Relaxed structures from a DFT study of an O vacancy near the interface of orthorhombic Hf0.5Zr0.5O2(100) on amorphous SiO2

They can include metastable forms and reference structures, such as a clean host or a free molecule. Learned potentials proposed many of the starting structures, and made any amorphous part.

A reaction's end (HHf25O173Si37Zr25, charge +1), relaxed in HSE06:
261
Lattice="11.3069 0 0 0.0483 11.343 0 0 0 25.8547" pbc="T T T"
O 9.691 7.954 0
O 11.214 10.238 0.044
O 6.76 1.043 0.139
O 2.876 5.993 0.111
O 4.948 7.652 0.242
O 9.319 1.85 0.251
O 0.357 6.763 0.291
O 7.267 8.836 0.281
O 4.911 4.124 0.404
O 2.461 10.922 0.379
Zr 9.12 4.092 0.938
Zr 2.418 1.816 0.952
Hf 1.1 4.964 0.953
Hf 3.555 9.289 1.07
Zr 11.294 8.568 1.185
Hf 5.923 2.761 1.343
Zr 4.635 5.834 1.274
Zr 6.834 10.691 1.28
Hf 10.463 0.58 1.429
Hf 8.228 7.369 1.398
O 4.248 1.598 1.789
O 10.912 3.696 1.847
O 8.79 10.725 1.757
O 6.577 6.189 1.872
O 1.854 8.441 1.895
O 7.684 3.31 2.42
O 5.331 10.075 2.422
O 0.924 1.071 2.463
O 2.016 3.38 2.46
O 3.189 5.565 2.631
O 8.878 5.59 2.597
O 9.908 7.909 2.553
O 6.481 1.011 2.739
O 4.15 7.905 2.677
O 11.028 10.208 2.691
O 0.698 6.137 2.937
O 5.29 4.02 3.007
O 7.495 8.651 2.985
O 3.015 10.73 3.036
O 9.788 1.616 3.099
Zr 4.594 0.494 3.613
Zr 0.252 2.827 3.613
Zr 7.046 5.097 3.643
Zr 2.414 7.306 3.614
Zr 9.261 9.671 3.717
Hf 7.951 1.795 4.017
Hf 3.428 4.059 4.008
Hf 10.297 6.279 4.017
Hf 5.651 8.573 3.968
Hf 1.252 10.861 3.982
O 3.51 1.972 4.479
O 10.349 4.227 4.538
O 5.835 6.516 4.491
O 1.264 8.778 4.52
O 8.107 11.087 4.537
O 0.51 1.262 5.036
O 5.066 10.328 5.037
O 7.304 3.541 5.059
O 2.76 5.794 5.114
O 9.577 8.072 5.059
O 8.473 5.805 5.242
O 6.195 1.277 5.347
O 1.683 3.531 5.25
O 3.957 8.06 5.287
O 10.717 10.356 5.278
O 4.692 4.248 5.721
O 0.191 6.515 5.725
O 6.972 8.809 5.686
O 2.474 11.075 5.726
O 9.176 2.011 5.76
Zr 2.305 1.776 6.283
Zr 9.103 4.063 6.298
Zr 4.577 6.32 6.281
Zr 0.072 8.608 6.27
Zr 6.85 10.869 6.286
Hf 10.36 0.608 6.606
Hf 8.12 7.409 6.597
Hf 3.645 9.659 6.618
Hf 5.857 2.862 6.662
Hf 1.357 5.115 6.659
O 6.422 6.235 7.141
O 4.122 1.755 7.21
O 10.93 3.985 7.203
O 1.914 8.551 7.157
O 8.671 10.829 7.192
O 0.812 1.124 7.612
O 7.615 3.434 7.734
O 3.136 5.648 7.697
O 9.884 7.946 7.655
O 5.396 10.229 7.662
O 11.029 10.204 7.836
O 8.775 5.677 7.878
O 4.26 7.974 7.897
O 6.507 1.158 7.997
O 1.966 3.386 7.966
O 7.513 8.562 8.346
O 9.758 1.765 8.431
O 5.245 3.961 8.436
O 0.749 6.267 8.363
O 3.057 10.819 8.385
Zr 0.154 2.86 8.947
Zr 6.939 5.216 8.926
Zr 2.488 7.415 8.882
Zr 9.212 9.729 8.888
Zr 4.726 0.63 8.967
Hf 1.206 10.82 9.149
Hf 10.205 6.408 9.202
Hf 3.433 4.014 9.336
Hf 5.697 8.701 9.296
Hf 7.913 1.925 9.36
O 5.689 6.603 9.719
O 1.223 8.765 9.688
O 10.373 4.358 9.916
O 3.514 1.959 10.007
O 8.296 11.286 9.977
O 0.606 1.2 10.141
O 2.701 5.79 10.273
O 9.614 8.141 10.252
O 5.166 10.462 10.254
O 7.306 3.712 10.448
O 8.421 5.961 10.434
O 10.705 10.372 10.366
O 6.189 1.461 10.649
O 3.876 8.182 10.588
O 1.594 3.512 10.668
O 7.025 8.967 10.956
O 4.644 4.307 11.06
O 11.322 6.525 11.09
O 2.276 10.854 11.148
O 9.172 2.23 11.153
Zr 0.12 8.674 11.449
Zr 2.156 1.542 11.544
Zr 9.054 4.272 11.541
Zr 4.444 6.386 11.453
Hf 9.998 0.436 11.658
Zr 6.735 10.979 11.69
Hf 1.207 5.157 11.814
Hf 8.217 7.563 11.843
Hf 5.913 3.067 12.125
O 6.369 6.383 12.172
Hf 3.332 9.502 12.318
O 1.781 8.274 12.361
O 8.46 11.148 12.584
O 0.27 1.509 12.674
O 10.831 3.984 12.733
O 2.859 5.866 12.838
O 9.885 8.19 12.909
O 10.966 10.348 12.927
O 3.457 1.093 13.002
O 8.781 5.831 13.024
O 5.119 10.431 13.086
O 6.066 1.296 13.153
O 4.578 7.691 13.234
O 7.468 3.827 13.261
O 1.848 3.386 13.379
O 7.261 8.298 13.535
Si 0.26 2.818 13.632
O 4.542 3.533 13.575
Si 6.093 7.236 13.591
Si 4.767 0.543 13.799
O 0.767 5.978 13.966
Si 10.302 9.336 14.006
Si 7.814 5.177 14.176
H 0.079 6.605 14.214
O 2.667 9.947 14.175
Si 3.191 3.603 14.406
Si 2.356 6.261 14.375
O 6.483 6.031 14.638
O 0.266 8.733 14.813
O 9.16 9.691 15.084
O 2.947 5.008 15.188
Si 1.823 9.063 15.203
O 2.513 7.575 15.253
O 4.751 0.705 15.424
O 2.925 2.453 15.502
O 8.708 5.053 15.517
O 0.286 0.444 15.907
Si 11.138 1.999 15.853
O 9.557 1.99 16.243
Si 4.146 1.885 16.391
O 9.438 7.466 16.43
O 5.141 3.168 16.567
Si 9.136 9.06 16.593
O 1.678 9.732 16.684
Si 9.384 5.886 16.751
O 0.63 2.918 16.926
O 10.849 5.247 17.004
Si 0.435 10.686 17.118
O 10.362 9.831 17.337
O 7.552 3.099 17.412
O 7.705 9.243 17.365
Si 8.876 2.266 17.698
Si 6.089 3.598 17.811
O 3.677 1.462 17.885
Si 11.219 3.963 17.942
O 8.657 5.627 18.145
O 6.129 5.178 18.192
O 0.618 0.194 18.48
O 8.519 0.911 18.489
O 9.931 3.168 18.534
Si 7.046 9 18.858
Si 7.352 5.884 19.036
O 5.588 2.746 19.084
O 0.821 4.39 19.182
O 7.343 7.47 19.25
O 5.441 9.082 19.184
Si 4.257 1.874 19.362
O 1.347 6.928 19.637
O 7.745 10.106 19.804
Si 8.545 0.13 19.909
O 0.719 9.441 19.871
Si 0.331 10.987 19.974
O 4.666 0.527 20.12
Si 1.228 5.46 20.305
O 10.088 11.112 20.317
O 3.322 2.69 20.414
O 7.48 5.171 20.468
Si 1.567 8.265 20.524
O 3.12 8.705 20.504
Si 4.722 8.807 20.634
O 2.672 5.124 20.913
O 1.073 0.428 21.125
O 7.986 1.086 21.067
O 5.11 4.382 21.255
O 5.271 7.468 21.362
Si 3.593 3.935 21.452
O 0.215 5.537 21.576
Si 4.718 0.181 21.705
Si 6.61 4.671 21.733
O 5.116 9.961 21.702
O 0.923 8.004 21.995
O 7.274 3.32 22.285
O 3.315 0.432 22.411
Si 7.288 1.719 22.355
O 5.806 1.093 22.469
Si 1.736 0.641 22.57
Si 0.426 6.647 22.757
O 6.52 5.8 22.889
Si 5.496 7.053 22.913
O 3.357 3.693 23.043
O 1.414 2.113 23.163
O 4.107 6.726 23.649
O 8.109 1.394 23.725
O 10.394 6.713 23.658
O 1.26 10.908 23.676
O 1.625 6.307 23.769
O 6.193 8.25 23.772
Si 2.513 2.848 24.142
Si 2.826 6.967 24.641
O 3.323 1.746 24.984
Si 7.946 1.878 25.241
O 2.669 8.482 25.182
Si 10.2 6.415 25.257
Si 5.889 8.681 25.277
Si 1.155 11.079 25.262
O 1.865 3.565 25.504
O 10.693 4.777 25.535
O 7.46 3.375 25.629
O 5.219 10.102 25.667
O 0.599 1.198 25.79
O 8.655 5.869 25.832
